Relaxed surfaces of Sc2HfO5 (Cmc21)

Miller indices refer to the conventional cell with roughly a = 3.9 Å, b = 10.3 Å, c = 10.4 Å. A slab's termination, or an adsorbate's site, needn't be the most stable one. Unless it was free, the lattice is the bulk crystal's, which may come from another functional.

A (110) slab (6 Hf, 30 O and 12 Sc atoms), relaxed in r2SCAN:
48
Lattice="5.5513 0 0 0 10.4459 0 0 0 24.6579" pbc="T T F"
O 1.368 6.666 7.559
O 1.432 10.373 7.571
O 2.069 3.213 7.875
Sc 2.346 8.505 8.057
Sc 2.78 5.207 8.197
Hf 2.795 1.316 8.251
O 3.803 7.095 8.349
O 3.781 9.892 8.466
O 4.7 1.84 8.742
O 4.685 4.695 8.737
Hf 0.015 6.536 9.044
Sc 0.014 10.421 9.103
Sc 0.471 3.282 9.295
O 0.955 8.472 9.538
O 1.677 1.404 9.85
O 1.568 5.128 9.768
O 5.323 6.647 11.137
O 5.406 10.377 11.22
O 0.464 3.217 11.453
Sc 0.923 8.508 11.649
Sc 1.393 5.195 11.831
Hf 1.405 1.306 11.902
O 2.285 7.075 12.12
O 2.277 9.905 12.195
O 3.205 1.852 12.537
O 3.213 4.682 12.463
Hf 4.085 6.529 12.756
Sc 4.097 10.418 12.827
Sc 4.567 3.285 13.009
O 5.026 8.44 13.205
O 0.084 5.154 13.438
O 0.167 1.424 13.521
O 3.813 6.627 14.808
O 3.922 10.351 14.89
O 4.535 3.249 15.12
Sc 5.019 8.505 15.363
Hf 5.475 1.313 15.614
Sc 5.476 5.198 15.554
O 0.79 7.063 15.916
O 0.805 9.918 15.921
O 1.709 4.669 16.192
O 1.687 1.872 16.309
Hf 2.695 6.539 16.407
Sc 2.71 10.43 16.461
Sc 3.144 3.282 16.601
O 3.421 8.436 16.782
O 4.122 1.443 17.098
O 4.058 5.15 17.087

A (100) slab (12 Hf, 60 O and 24 Sc atoms), relaxed in r2SCAN:
96
Lattice="10.3773 0 0 0 10.4459 0 0 0 24.8674" pbc="T T F"
O 0.45 3.39 7.204
O 9.927 8.613 7.204
O 2.946 0.108 7.461
O 8.097 2.012 7.54
O 3.036 3.751 7.529
O 7.431 5.331 7.461
O 2.28 7.235 7.54
O 7.341 8.974 7.529
Sc 8.867 0.019 7.575
O 0.414 0.547 7.614
Sc 1.891 1.953 7.626
Hf 8.92 3.918 7.603
Sc 1.511 5.242 7.575
O 9.963 5.77 7.614
Sc 8.487 7.176 7.626
Hf 1.457 9.141 7.603
Sc 3.742 0.036 9.406
O 5.688 0.538 9.4
Sc 7.158 1.938 9.432
O 5.72 3.378 9.392
Hf 3.781 3.904 9.382
Sc 6.635 5.259 9.406
O 4.689 5.761 9.4
Sc 3.22 7.161 9.432
O 4.658 8.601 9.392
Hf 6.597 9.127 9.382
O 8.309 0.072 9.49
O 2.709 1.971 9.499
O 8.464 3.819 9.505
O 2.068 5.295 9.49
O 7.668 7.194 9.499
O 1.914 9.042 9.505
O 3.104 0.064 11.429
O 7.942 1.997 11.439
O 3.216 3.79 11.408
O 7.273 5.287 11.429
O 2.435 7.22 11.439
O 7.162 9.013 11.408
Sc 8.932 0.02 11.469
O 0.485 0.537 11.512
Sc 1.953 1.933 11.469
O 0.507 3.366 11.455
Hf 8.975 3.915 11.509
Sc 1.445 5.243 11.469
O 9.892 5.76 11.512
Sc 8.424 7.156 11.469
O 9.87 8.589 11.455
Hf 1.402 9.138 11.509
Sc 3.744 0.02 13.398
O 8.293 0.064 13.438
O 5.674 0.537 13.355
Sc 7.142 1.933 13.398
O 2.753 1.997 13.429
O 5.696 3.366 13.413
Hf 3.786 3.915 13.359
Sc 6.634 5.243 13.398
O 2.085 5.287 13.438
O 4.704 5.76 13.355
Sc 3.236 7.156 13.398
O 7.624 7.22 13.429
O 4.681 8.589 13.413
Hf 6.591 9.138 13.359
O 8.404 3.79 13.459
O 1.973 9.013 13.459
O 3.12 0.072 15.377
Sc 1.969 1.938 15.435
O 7.898 1.971 15.368
O 3.275 3.819 15.363
O 7.257 5.295 15.377
O 2.48 7.194 15.368
Sc 8.408 7.161 15.435
O 7.102 9.042 15.363
Sc 8.931 0.036 15.461
O 0.5 0.538 15.467
O 0.531 3.378 15.475
Hf 8.969 3.904 15.486
Sc 1.446 5.259 15.461
O 9.878 5.761 15.467
O 9.846 8.601 15.475
Hf 1.408 9.127 15.486
Sc 7.079 1.953 17.242
Sc 3.298 7.176 17.242
Sc 3.678 0.019 17.292
O 5.603 0.547 17.254
O 2.908 2.012 17.327
O 8.225 3.751 17.339
Hf 3.732 3.918 17.264
Sc 6.699 5.242 17.292
O 4.775 5.77 17.254
O 7.469 7.235 17.327
O 2.152 8.974 17.339
Hf 6.645 9.141 17.264
O 8.135 0.108 17.406
O 2.242 5.331 17.406
O 5.639 3.39 17.664
O 4.739 8.613 17.664

A (110) slab (10 Hf, 50 O and 20 Sc atoms), relaxed in r2SCAN with the first 32 atoms held:
80
Lattice="5.5513 0 0 0 10.4459 0 0 0 32.0362" pbc="T T F"
O 3.214 1.854 12.507
O 3.204 4.685 12.503
Hf 4.067 6.533 12.832
Sc 4.091 10.42 12.841
Sc 4.568 3.283 13.022
O 5.024 8.45 13.196
O 0.091 5.144 13.431
O 0.191 1.425 13.469
O 3.896 6.648 14.878
O 3.996 10.367 14.916
O 4.614 3.227 15.151
Sc 5.07 8.506 15.325
Hf 0.02 1.31 15.515
Sc 5.547 5.198 15.506
O 0.873 7.077 15.84
O 0.883 9.908 15.844
O 1.811 1.854 16.197
O 1.801 4.685 16.193
Hf 2.664 6.533 16.521
Sc 2.688 10.42 16.53
Sc 3.165 3.283 16.711
O 3.621 8.45 16.885
O 4.239 5.144 17.12
O 4.339 1.425 17.158
O 2.493 6.648 18.567
O 2.593 10.367 18.605
O 3.211 3.227 18.84
Sc 3.667 8.506 19.014
Hf 4.168 1.31 19.204
Sc 4.144 5.198 19.195
O 5.021 7.077 19.529
O 5.031 9.908 19.533
O 1.34 6.666 7.572
O 1.407 10.367 7.559
O 2.049 3.219 7.863
Sc 2.321 8.501 8.054
Hf 2.777 1.318 8.218
Sc 2.758 5.213 8.196
O 3.78 7.098 8.365
O 3.761 9.895 8.443
O 4.678 1.841 8.729
O 4.664 4.699 8.743
Hf 5.54 6.537 9.069
Sc 5.541 10.419 9.095
Sc 0.449 3.285 9.287
O 0.938 8.471 9.542
O 1.662 1.404 9.818
O 1.553 5.131 9.771
O 5.305 6.645 11.168
O 5.4 10.376 11.213
O 0.458 3.219 11.444
Sc 0.912 8.503 11.649
Sc 1.392 5.2 11.828
Hf 1.419 1.304 11.856
O 2.275 7.078 12.163
O 2.277 9.905 12.192
O 0.407 4.682 19.844
O 0.408 1.855 19.873
Hf 1.264 6.527 20.181
Sc 1.292 10.423 20.208
Sc 1.771 3.28 20.387
O 2.225 8.441 20.593
O 2.835 5.153 20.823
O 2.93 1.422 20.868
O 1.022 6.627 22.218
O 1.131 10.354 22.265
O 1.746 3.248 22.494
Sc 2.235 8.508 22.749
Sc 2.694 5.196 22.941
Hf 2.695 1.314 22.967
O 3.557 7.064 23.307
O 3.571 9.921 23.293
O 4.474 4.672 23.593
O 4.455 1.875 23.671
Hf 5.458 6.541 23.818
Sc 5.477 10.436 23.84
Sc 0.363 3.278 23.982
O 0.635 8.442 24.173
O 1.343 1.443 24.464
O 1.277 5.144 24.477
